Relaxed point defects in N3Sc4Al (Pmmn)

Each is one defect in a periodic cell, named by the atoms that it adds and removes. Nearby atoms may have rearranged, and its site needn't be the most stable one. Unless it was free, the lattice is the bulk crystal's, which may come from another functional.

One Al vacancy (Al23N72Sc96, net moment 10.5 μB), relaxed in r2SCAN:
191
Lattice="0 -8.9458 0 -9.588 0 0 0 0 -30.223" pbc="T T T"
N -8.789 -7.828 -29.426
N -5.593 -7.828 -29.426
N -2.397 -7.828 -29.426
Sc -8.789 -5.591 -29.43
Sc -5.593 -5.591 -29.429
Sc -2.397 -5.591 -29.429
N -8.789 -3.355 -29.426
N -5.593 -3.355 -29.426
N -2.397 -3.355 -29.426
Sc -8.789 -1.118 -29.43
Sc -5.593 -1.118 -29.43
Sc -2.397 -1.118 -29.43
Sc -7.191 -7.828 -27.853
Sc -3.995 -7.828 -27.853
Sc -0.799 -7.828 -27.853
Sc -7.191 -3.355 -27.853
Sc -3.995 -3.355 -27.853
Sc -0.799 -3.355 -27.853
N -7.191 -5.591 -27.832
N -3.995 -5.591 -27.832
N -0.799 -5.591 -27.832
N -7.191 -1.118 -27.832
N -3.995 -1.118 -27.832
N -0.799 -1.118 -27.832
Sc -8.789 -5.591 -26.258
Sc -5.593 -5.591 -26.258
Sc -2.397 -5.591 -26.258
Sc -8.789 -1.118 -26.259
Sc -5.593 -1.118 -26.258
Sc -2.397 -1.118 -26.258
N -8.789 -7.828 -26.227
N -5.593 -7.828 -26.227
N -2.397 -7.828 -26.227
N -8.789 -3.355 -26.227
N -5.593 -3.355 -26.227
N -2.397 -3.355 -26.227
Sc -7.191 -7.828 -24.701
Sc -3.995 -7.827 -24.701
Sc -0.799 -7.828 -24.701
Sc -7.191 -3.355 -24.701
Sc -3.995 -3.355 -24.701
Sc -0.799 -3.355 -24.701
N -7.191 -5.591 -24.633
N -3.995 -5.591 -24.634
N -0.799 -5.591 -24.633
N -7.191 -1.118 -24.633
N -3.995 -1.118 -24.633
N -0.799 -1.118 -24.633
Sc -8.789 -5.591 -23.079
Sc -5.593 -5.591 -23.079
Sc -2.397 -5.591 -23.079
Sc -8.789 -1.118 -23.081
Sc -5.592 -1.118 -23.08
Sc -2.398 -1.118 -23.08
N -8.789 -7.828 -23.015
N -5.594 -7.827 -23.015
N -2.396 -7.827 -23.015
N -8.789 -3.355 -23.015
N -5.594 -3.355 -23.015
N -2.396 -3.355 -23.015
Sc -7.191 -7.827 -21.592
Sc -3.995 -7.828 -21.593
Sc -0.799 -7.827 -21.592
Sc -7.191 -3.355 -21.592
Sc -3.995 -3.354 -21.593
Sc -0.799 -3.355 -21.592
N -7.192 -5.591 -21.413
N -3.995 -5.591 -21.413
N -0.798 -5.591 -21.413
N -7.192 -1.118 -21.412
N -3.995 -1.118 -21.417
N -0.798 -1.118 -21.412
Sc -8.789 -5.591 -19.85
Sc -8.789 -1.118 -19.856
Sc -5.594 -5.591 -19.847
Sc -2.396 -5.591 -19.847
Sc -5.593 -1.118 -19.849
Sc -2.397 -1.118 -19.849
Al -7.195 -7.826 -18.591
Al -3.995 -7.833 -18.602
Al -0.795 -7.826 -18.591
Al -7.195 -3.357 -18.591
Al -0.795 -3.357 -18.591
Al -3.995 -3.349 -18.602
Al -7.18 -5.591 -17.153
Al -3.995 -5.591 -17.186
Al -0.81 -5.591 -17.153
Al -7.201 -1.118 -17.171
Al -3.995 -1.118 -17.172
Al -0.789 -1.118 -17.171
Sc -8.789 -7.8 -15.999
Sc -5.591 -7.825 -16.025
Sc -2.398 -7.825 -16.025
Sc -8.789 -3.382 -15.999
Sc -5.591 -3.358 -16.025
Sc -2.398 -3.358 -16.025
Sc -3.995 -5.591 -14.205
Sc -7.209 -1.118 -14.194
Sc -3.995 -1.118 -14.18
Sc -0.781 -1.118 -14.194
Sc -7.21 -5.591 -14.076
Sc -0.78 -5.591 -14.076
Al -8.789 -7.831 -13.012
Al -5.598 -7.83 -13.034
Al -2.392 -7.83 -13.034
Al -8.789 -3.352 -13.012
Al -5.598 -3.352 -13.034
Al -2.392 -3.352 -13.034
Al -5.436 -5.591 -11.594
Al -2.554 -5.591 -11.594
Al -8.789 -1.118 -11.623
Al -5.595 -1.118 -11.616
Al -2.395 -1.118 -11.616
Sc -3.995 -7.886 -10.36
Sc -7.165 -7.827 -10.377
Sc -0.824 -7.827 -10.377
Sc -7.165 -3.355 -10.377
Sc -0.824 -3.355 -10.377
Sc -3.995 -3.296 -10.36
N -8.789 -7.796 -8.873
N -8.789 -3.386 -8.873
N -5.597 -7.835 -8.813
N -2.393 -7.835 -8.813
N -5.597 -3.347 -8.813
N -2.393 -3.347 -8.813
Sc -8.789 -1.118 -8.651
Sc -8.789 -5.591 -8.631
Sc -5.606 -5.591 -8.638
Sc -2.384 -5.591 -8.638
Sc -5.595 -1.118 -8.625
Sc -2.395 -1.118 -8.625
N -7.199 -5.591 -7.2
N -3.995 -5.591 -7.222
N -0.791 -5.591 -7.2
N -7.203 -1.118 -7.215
N -3.995 -1.118 -7.204
N -0.787 -1.118 -7.215
Sc -7.188 -7.826 -7.143
Sc -3.995 -7.826 -7.142
Sc -0.802 -7.826 -7.143
Sc -7.188 -3.356 -7.143
Sc -3.995 -3.356 -7.142
Sc -0.802 -3.356 -7.143
N -8.789 -7.829 -5.603
N -5.596 -7.827 -5.598
N -2.394 -7.827 -5.598
N -8.789 -3.353 -5.603
N -5.596 -3.356 -5.598
N -2.394 -3.356 -5.598
Sc -8.789 -5.591 -5.526
Sc -5.595 -5.591 -5.524
Sc -2.395 -5.591 -5.524
Sc -8.789 -1.118 -5.533
Sc -5.593 -1.118 -5.523
Sc -2.397 -1.118 -5.523
Sc -7.191 -7.828 -3.967
Sc -3.995 -7.827 -3.965
Sc -0.799 -7.828 -3.967
N -7.191 -5.591 -3.997
N -3.995 -5.591 -4.002
N -0.799 -5.591 -3.997
Sc -7.191 -3.354 -3.967
Sc -3.995 -3.356 -3.965
Sc -0.799 -3.354 -3.967
N -7.19 -1.118 -4
N -3.995 -1.118 -4.001
N -0.8 -1.118 -4
N -8.789 -7.828 -2.398
N -5.593 -7.828 -2.398
N -2.397 -7.828 -2.398
Sc -8.789 -5.591 -2.375
Sc -5.594 -5.591 -2.373
Sc -2.396 -5.591 -2.373
N -8.789 -3.354 -2.398
N -5.593 -3.355 -2.398
N -2.397 -3.355 -2.398
Sc -8.789 -1.118 -2.376
Sc -5.593 -1.118 -2.374
Sc -2.397 -1.118 -2.374
Sc -7.191 -7.828 -0.797
Sc -3.995 -7.828 -0.796
Sc -0.799 -7.828 -0.797
N -7.191 -5.591 -0.802
N -3.995 -5.591 -0.802
N -0.799 -5.591 -0.802
Sc -7.191 -3.355 -0.797
Sc -3.995 -3.355 -0.796
Sc -0.799 -3.355 -0.797
N -7.191 -1.118 -0.803
N -3.995 -1.118 -0.802
N -0.799 -1.118 -0.803
